Relaxed structures: Fm-3m PbTe(110) on Pna21 BeSiN2(010)

3 cells of PbTe(110) on 4 of BeSiN2(010), with [1-10] along [001]; the film is strained by +1.8% and +1.5% in the plane and −1.1% along its normal. The learned potential PET-MAD placed the film on the substrate, for up to three pairs of terminations. DFT then relaxed up to 6 Å on each side of the interface, with the rest of the substrate held and the rest of the film rigid, and the same atoms of each slab alone.

The interface (48 Be, 96 N, 30 Pb, 48 Si and 30 Te atoms), relaxed in r2SCAN+rVV10:
252
Lattice="4.6722 0 0 0 19.8779 0 0 0 51.84" pbc="T T F"
N 0.619 0.455 6.635
N 2.988 2.101 6.57
N 0.619 5.425 6.635
N 2.988 7.07 6.57
N 0.619 10.394 6.635
N 2.988 12.04 6.57
N 0.619 15.364 6.635
N 2.988 17.009 6.57
Si 2.255 0.672 6.824
Be 4.55 1.942 6.779
Si 2.255 5.641 6.824
Be 4.55 6.911 6.779
Si 2.255 10.611 6.824
Be 4.55 11.881 6.779
Si 2.255 15.58 6.824
Be 4.55 16.85 6.779
Be 2.351 2.931 7.924
Be 2.351 7.9 7.924
Be 2.351 12.869 7.924
Be 2.351 17.839 7.924
N 0.571 2.904 8.015
Si 0.01 4.538 7.977
N 2.936 4.565 7.966
N 0.571 7.874 8.015
Si 0.01 9.508 7.977
N 2.936 9.535 7.966
N 0.571 12.843 8.015
Si 0.01 14.477 7.977
N 2.936 14.504 7.966
N 0.571 17.813 8.015
Si 0.01 19.447 7.977
N 2.936 19.474 7.966
N 0.56 0.411 9.425
Si 0.004 2.058 9.45
N 0.56 5.381 9.425
Si 0.004 7.027 9.45
N 0.56 10.35 9.425
Si 0.004 11.996 9.45
N 0.56 15.32 9.425
Si 0.004 16.966 9.45
Be 2.334 0.413 9.483
N 2.931 2.089 9.463
Be 2.334 5.383 9.483
N 2.931 7.059 9.463
Be 2.334 10.352 9.483
N 2.931 12.028 9.463
Be 2.334 15.322 9.483
N 2.931 16.998 9.463
N 0.593 2.878 10.856
Si 2.339 2.907 10.871
N 2.9 4.547 10.889
Be 0.002 4.559 10.872
N 0.593 7.847 10.856
Si 2.339 7.876 10.871
Be 0.002 9.529 10.872
N 2.9 9.517 10.889
N 0.593 12.816 10.856
Si 2.339 12.845 10.871
Be 0.002 14.498 10.872
N 2.9 14.486 10.889
N 0.593 17.786 10.856
Si 2.339 17.815 10.871
Be 0.002 19.468 10.872
N 2.9 19.456 10.889
N 0.59 0.394 12.322
Si 2.339 0.422 12.305
Be 0.002 2.075 12.304
N 2.9 2.062 12.287
N 0.59 5.363 12.322
Si 2.339 5.391 12.305
Be 0.002 7.044 12.304
N 2.9 7.032 12.287
N 0.59 10.333 12.322
Si 2.339 10.361 12.305
Be 0.002 12.014 12.304
N 2.9 12.001 12.287
N 0.59 15.302 12.322
Si 2.339 15.33 12.305
Be 0.002 16.983 12.304
N 2.9 16.971 12.287
Be 2.338 2.895 13.741
Si 0.003 4.548 13.74
N 2.926 4.576 13.723
Be 2.338 7.864 13.741
Si 0.003 9.517 13.74
N 2.926 9.545 13.723
Be 2.338 12.834 13.741
Si 0.003 14.486 13.74
N 2.926 14.515 13.723
Be 2.338 17.803 13.741
Si 0.003 19.456 13.74
N 2.926 19.484 13.723
N 0.564 2.907 13.758
N 0.564 7.876 13.758
N 0.564 12.846 13.758
N 0.564 17.815 13.758
N 0.564 0.422 15.156
Be 2.338 0.41 15.173
Si 0.003 2.063 15.174
N 2.926 2.091 15.191
N 0.564 5.392 15.156
Be 2.338 5.38 15.173
Si 0.003 7.032 15.174
N 2.926 7.06 15.191
Be 2.338 10.349 15.173
N 0.564 10.361 15.156
Si 0.003 12.002 15.174
N 2.926 12.03 15.191
N 0.564 15.331 15.156
Be 2.338 15.319 15.173
Si 0.003 16.971 15.174
N 2.926 16.999 15.191
N 0.59 2.878 16.592
Si 2.339 2.907 16.61
N 2.9 4.547 16.627
Be 0.002 4.559 16.611
N 0.59 7.848 16.592
Si 2.339 7.876 16.61
Be 0.002 9.529 16.611
N 2.9 9.517 16.627
N 0.59 12.818 16.592
Si 2.339 12.845 16.61
Be 0.002 14.498 16.611
N 2.9 14.486 16.627
N 0.59 17.787 16.592
Si 2.339 17.815 16.61
Be 0.002 19.468 16.611
N 2.9 19.456 16.627
N 0.591 0.394 18.034
Si 2.337 0.421 18.027
Be 0.002 2.071 18.021
N 2.906 2.056 18.011
N 0.592 5.373 18.041
Si 2.339 5.401 18.031
N 2.902 7.038 18.026
Be 0 7.05 18.04
N 2.896 12.007 18.046
Be 0.001 16.974 18.05
N 2.898 16.97 18.039
N 0.592 10.332 18.076
Si 2.345 10.357 18.067
Be 0 12.013 18.059
N 0.592 15.297 18.068
Si 2.343 15.325 18.058
Be 2.339 2.907 19.415
Si 0.005 4.544 19.44
N 2.932 4.568 19.421
Si 0 19.445 19.434
N 2.927 19.475 19.426
N 0.569 2.903 19.453
N 0.56 7.859 19.491
Be 2.334 7.862 19.487
Si 0.006 9.507 19.489
N 2.927 9.545 19.495
N 0.547 12.833 19.519
Be 2.324 12.833 19.519
Si 0.004 14.488 19.487
N 2.925 14.528 19.492
N 0.554 17.804 19.496
Be 2.327 17.817 19.489
N 0.588 0.435 20.835
Be 2.354 0.454 20.876
Si 0.007 2.054 20.877
N 2.934 2.07 20.862
N 0.592 5.366 20.874
Be 2.36 5.369 20.923
Si 0.012 7 20.927
N 2.936 7.003 20.937
N 0.562 10.343 20.945
N 0.569 15.363 20.92
Si 0.006 11.992 20.981
N 2.927 11.999 21.047
Be 2.341 15.379 21.019
Si 0.011 17.005 20.974
Be 2.337 10.326 21.064
N 2.932 17.043 21.06
Si 2.277 3.065 22.097
Be 4.577 4.401 22.098
Be 4.556 9.33 22.135
Be 4.554 14.374 22.098
Be 4.561 19.397 22.06
N 3.011 4.508 22.245
N 0.616 2.892 22.255
N 0.609 7.864 22.271
Si 2.298 7.853 22.307
N 0.605 12.917 22.289
N 0.616 17.924 22.293
Si 2.291 18.11 22.305
N 2.99 19.628 22.252
Si 2.291 12.974 22.35
N 2.964 14.537 22.378
N 2.966 9.407 22.451
Pb 2.826 1.378 24.468
Te 2.69 6.281 24.541
Pb 2.726 15.262 24.746
Te 2.772 12.296 24.862
Pb 2.752 9.254 25.004
Te 2.707 18.368 25.059
Te 0.428 2.202 26.536
Pb 0.402 5.966 26.646
Te 0.343 15.557 27.009
Te 0.371 9.095 27.122
Pb 0.448 12.404 27.06
Pb 0.403 18.909 27.095
Pb 2.707 2.389 29.273
Te 2.707 5.701 29.273
Pb 2.707 9.014 29.273
Te 2.707 12.327 29.273
Pb 2.707 15.64 29.273
Te 2.707 18.953 29.273
Te 0.371 2.389 31.547
Pb 0.371 5.701 31.547
Te 0.371 9.014 31.547
Pb 0.371 12.327 31.547
Te 0.371 15.64 31.547
Pb 0.371 18.953 31.547
Pb 2.707 2.389 33.822
Te 2.707 5.701 33.822
Pb 2.707 9.014 33.822
Te 2.707 12.327 33.822
Pb 2.707 15.64 33.822
Te 2.707 18.953 33.822
Te 0.371 2.389 36.097
Pb 0.371 5.701 36.097
Te 0.371 9.014 36.097
Pb 0.371 12.327 36.097
Te 0.371 15.64 36.097
Pb 0.371 18.953 36.097
Pb 2.707 2.389 38.372
Te 2.707 5.701 38.372
Pb 2.707 9.014 38.372
Te 2.707 12.327 38.372
Pb 2.707 15.64 38.372
Te 2.707 18.953 38.372
Te 0.371 2.389 40.646
Pb 0.371 5.701 40.646
Te 0.371 9.014 40.646
Pb 0.371 12.327 40.646
Te 0.371 15.64 40.646
Pb 0.371 18.953 40.646
Pb 2.707 2.381 43.147
Te 2.704 5.661 43.052
Pb 2.707 9.008 43.147
Te 2.704 12.287 43.052
Pb 2.707 15.633 43.147
Te 2.704 18.913 43.052
Pb 0.367 5.924 45.072
Pb 0.367 12.55 45.072
Pb 0.367 19.175 45.072
Te 0.366 2.296 45.225
Te 0.366 8.922 45.225
Te 0.366 15.548 45.225

The strained slab of Fm-3m PbTe(110) alone (30 Pb and 30 Te atoms), relaxed in r2SCAN+rVV10:
60
Lattice="4.6722 0 0 0 19.8779 0 0 0 33.6" pbc="T T F"
Te 2.707 5.941 6.532
Te 2.708 12.567 6.532
Te 2.709 19.191 6.531
Pb 2.703 2.312 6.683
Pb 2.7 8.94 6.682
Pb 2.701 15.566 6.682
Pb 0.373 5.862 8.613
Pb 0.373 12.488 8.613
Pb 0.373 19.114 8.612
Te 0.363 2.57 8.702
Te 0.363 9.194 8.701
Te 0.363 15.819 8.701
Pb 2.704 2.541 11.116
Te 2.704 5.854 11.116
Pb 2.704 9.167 11.116
Te 2.704 12.48 11.116
Pb 2.704 15.793 11.116
Te 2.704 19.106 11.116
Te 0.368 2.541 13.391
Pb 0.368 5.854 13.391
Te 0.368 9.167 13.391
Pb 0.368 12.48 13.391
Te 0.368 15.793 13.391
Pb 0.368 19.106 13.391
Pb 2.704 2.541 15.666
Te 2.704 5.854 15.666
Pb 2.704 9.167 15.666
Te 2.704 12.48 15.666
Pb 2.704 15.793 15.666
Te 2.704 19.106 15.666
Te 0.368 2.541 17.94
Pb 0.368 5.854 17.94
Te 0.368 9.167 17.94
Pb 0.368 12.48 17.94
Te 0.368 15.793 17.94
Pb 0.368 19.106 17.94
Pb 2.704 2.541 20.215
Te 2.704 5.854 20.215
Pb 2.704 9.167 20.215
Te 2.704 12.48 20.215
Pb 2.704 15.793 20.215
Te 2.704 19.106 20.215
Te 0.368 2.541 22.49
Pb 0.368 5.854 22.49
Te 0.368 9.167 22.49
Pb 0.368 12.48 22.49
Te 0.368 15.793 22.49
Pb 0.368 19.106 22.49
Te 2.701 5.813 24.895
Te 2.701 12.439 24.895
Te 2.701 19.065 24.895
Pb 2.704 2.534 24.991
Pb 2.704 9.16 24.991
Pb 2.704 15.786 24.991
Pb 0.364 6.076 26.915
Pb 0.364 12.702 26.915
Pb 0.364 19.328 26.915
Te 0.363 2.449 27.069
Te 0.363 9.074 27.069
Te 0.363 15.7 27.069

The interface (48 Be, 96 N, 30 Pb, 48 Si and 30 Te atoms), relaxed in r2SCAN+rVV10:
252
Lattice="4.6722 0 0 0 19.8779 0 0 0 51.84" pbc="T T F"
N 0.585 2.895 6.538
N 0.585 7.865 6.538
N 0.585 12.834 6.538
N 0.585 17.804 6.538
N 2.971 4.52 6.604
N 2.971 9.489 6.604
N 2.971 14.459 6.604
N 2.971 19.428 6.604
Si 2.186 3.055 6.766
Be 4.576 4.339 6.759
Si 2.186 8.024 6.766
Be 4.576 9.309 6.759
Si 2.186 12.994 6.766
Be 4.576 14.278 6.759
Si 2.186 17.963 6.766
Be 4.576 19.247 6.759
Si 2.341 0.423 7.949
Be 0.004 2.042 7.877
N 2.92 2.042 7.926
Si 2.341 5.393 7.949
Be 0.004 7.011 7.877
N 2.92 7.012 7.926
Si 2.341 10.362 7.949
Be 0.004 11.981 7.877
N 2.92 11.981 7.926
Si 2.341 15.332 7.949
Be 0.004 16.95 7.877
N 2.92 16.951 7.926
N 0.595 0.374 7.978
N 0.595 5.344 7.978
N 0.595 10.313 7.978
N 0.595 15.283 7.978
N 0.569 2.905 9.43
Si 0.003 4.543 9.42
N 2.925 4.585 9.395
N 0.569 7.874 9.43
Si 0.003 9.512 9.42
N 2.925 9.555 9.395
N 0.569 12.844 9.43
Si 0.003 14.482 9.42
N 2.925 14.524 9.395
N 0.569 17.813 9.43
Si 0.003 19.451 9.42
N 2.925 19.494 9.395
Be 2.33 2.905 9.451
Be 2.33 7.875 9.451
Be 2.33 12.844 9.451
Be 2.33 17.814 9.451
N 0.564 0.425 10.823
Be 2.338 0.41 10.835
Si 0.003 2.063 10.836
N 0.564 5.394 10.823
Be 2.338 5.38 10.835
Si 0.003 7.032 10.836
Be 2.338 10.349 10.835
N 0.564 10.364 10.823
Si 0.003 12.002 10.836
N 0.564 15.333 10.823
Be 2.338 15.319 10.835
Si 0.003 16.971 10.836
N 2.926 2.091 10.854
N 2.926 7.06 10.854
N 2.926 12.03 10.854
N 2.926 16.999 10.854
N 0.59 2.878 12.255
Si 2.339 2.907 12.272
N 2.9 4.547 12.29
Be 0.002 4.559 12.273
N 0.59 7.848 12.255
Si 2.339 7.876 12.272
Be 0.002 9.529 12.273
N 2.9 9.517 12.29
N 0.59 12.818 12.255
Si 2.339 12.845 12.272
Be 0.002 14.498 12.273
N 2.9 14.486 12.29
N 0.59 17.787 12.255
Si 2.339 17.815 12.272
Be 0.002 19.468 12.273
N 2.9 19.456 12.29
N 0.59 0.394 13.723
Si 2.339 0.422 13.706
Be 0.002 2.075 13.705
N 2.9 2.062 13.688
N 0.59 5.363 13.723
Si 2.339 5.391 13.706
Be 0.002 7.044 13.705
N 2.9 7.032 13.688
N 0.59 10.333 13.723
Si 2.339 10.361 13.706
Be 0.002 12.014 13.705
N 2.9 12.001 13.688
N 0.59 15.302 13.723
Si 2.339 15.33 13.706
Be 0.002 16.983 13.705
N 2.9 16.971 13.688
Be 2.338 2.895 15.142
Si 0.003 4.548 15.141
N 2.926 4.576 15.124
Be 2.338 7.864 15.142
Si 0.003 9.517 15.141
N 2.926 9.545 15.124
Be 2.338 12.834 15.142
Si 0.003 14.486 15.141
N 2.926 14.515 15.124
Be 2.338 17.803 15.142
Si 0.003 19.456 15.141
N 2.926 19.484 15.124
N 0.564 2.907 15.159
N 0.564 7.876 15.159
N 0.564 12.846 15.159
N 0.564 17.815 15.159
N 0.564 0.422 16.557
Be 2.338 0.41 16.574
Si 0.003 2.063 16.575
N 2.926 2.091 16.592
N 0.564 5.392 16.557
Be 2.338 5.38 16.574
Si 0.003 7.032 16.575
N 2.926 7.06 16.592
Be 2.338 10.349 16.574
N 0.564 10.361 16.557
Si 0.003 12.002 16.575
N 2.926 12.03 16.592
N 0.564 15.331 16.557
Be 2.338 15.319 16.574
Si 0.003 16.971 16.575
N 2.926 16.999 16.592
N 0.59 2.875 18.011
Si 2.342 2.908 18.023
N 2.904 4.549 18.04
Be 0.005 4.556 18.038
N 0.59 7.838 18.003
Si 2.341 7.865 18.02
Be 0.002 9.515 18.002
N 2.903 9.511 18.019
N 0.588 12.82 17.99
Si 2.338 12.844 18.006
N 2.901 14.483 18.006
Be 4.669 14.494 17.983
N 0.588 17.794 17.994
Si 2.339 17.823 18.007
Be 0 19.477 18.008
N 2.902 19.459 18.018
Si 2.342 0.434 19.425
N 2.905 2.069 19.435
N 2.906 7.035 19.434
N 0.585 10.328 19.427
Si 2.336 10.362 19.419
N 2.898 12.007 19.421
Be 4.664 11.99 19.399
N 0.579 15.298 19.401
Si 2.328 15.337 19.4
N 2.899 16.973 19.416
Be 4.661 16.968 19.399
N 0.589 0.394 19.462
Be 4.666 2.081 19.476
N 0.596 5.347 19.513
Si 2.35 5.391 19.46
Be 4.671 7.033 19.464
N 2.918 14.528 20.836
Si 4.663 14.482 20.829
N 2.928 19.475 20.849
N 2.936 4.59 20.91
N 0.583 7.915 20.938
Si 0.007 9.53 20.876
N 2.93 9.582 20.868
N 0.564 12.867 20.886
Be 2.322 12.872 20.942
N 0.577 17.824 20.926
Si 0 19.454 20.889
N 0.586 2.931 21.036
Be 2.346 2.916 21.028
Si 0.014 4.564 20.983
Be 2.342 7.899 20.984
Be 2.336 17.832 20.955
Be 2.261 0.614 22.035
Be 2.268 5.638 22.07
Be 2.241 10.578 22.074
Si 4.528 11.914 22.128
Be 2.241 15.525 22.055
Si 4.533 16.816 22.115
N 0.629 10.438 22.196
N 0.631 15.331 22.162
N 0.639 0.389 22.265
N 2.941 2.014 22.316
Si 4.59 1.963 22.338
N 0.64 5.484 22.338
N 2.938 7.052 22.315
Si 4.589 7.061 22.301
N 2.898 12.052 22.34
N 2.917 16.979 22.317
Te 0.633 8.401 24.596
Pb 0.89 12.868 24.707
Pb 0.679 19.074 24.702
Te 0.69 2.253 24.898
Pb 0.708 5.396 24.988
Te 0.711 15.755 25.216
Pb 3.055 8.664 26.708
Te 3.07 12.142 26.691
Te 3.023 18.808 26.92
Pb 3.105 2.175 27.051
Te 3.034 5.457 27.12
Pb 3.045 15.513 27.158
Te 0.68 2.202 29.351
Pb 0.68 5.515 29.351
Te 0.68 8.828 29.351
Pb 0.68 12.141 29.351
Te 0.68 15.454 29.351
Pb 0.68 18.767 29.351
Pb 3.017 2.202 31.626
Te 3.017 5.515 31.626
Pb 3.017 8.828 31.626
Te 3.017 12.141 31.626
Pb 3.017 15.454 31.626
Te 3.017 18.767 31.626
Te 0.68 2.202 33.901
Pb 0.68 5.515 33.901
Te 0.68 8.828 33.901
Pb 0.68 12.141 33.901
Te 0.68 15.454 33.901
Pb 0.68 18.767 33.901
Pb 3.017 2.202 36.175
Te 3.017 5.515 36.175
Pb 3.017 8.828 36.175
Te 3.017 12.141 36.175
Pb 3.017 15.454 36.175
Te 3.017 18.767 36.175
Te 0.68 2.202 38.45
Pb 0.68 5.515 38.45
Te 0.68 8.828 38.45
Pb 0.68 12.141 38.45
Te 0.68 15.454 38.45
Pb 0.68 18.767 38.45
Pb 3.017 2.202 40.725
Te 3.017 5.515 40.725
Pb 3.017 8.828 40.725
Te 3.017 12.141 40.725
Pb 3.017 15.454 40.725
Te 3.017 18.767 40.725
Te 0.678 2.161 43.131
Te 0.678 8.787 43.131
Te 0.678 15.413 43.131
Pb 0.68 5.508 43.226
Pb 0.68 12.134 43.226
Pb 0.68 18.76 43.226
Pb 3.013 2.424 45.15
Pb 3.013 9.05 45.15
Pb 3.013 15.676 45.15
Te 3.012 5.422 45.304
Te 3.012 12.048 45.304
Te 3.012 18.674 45.304
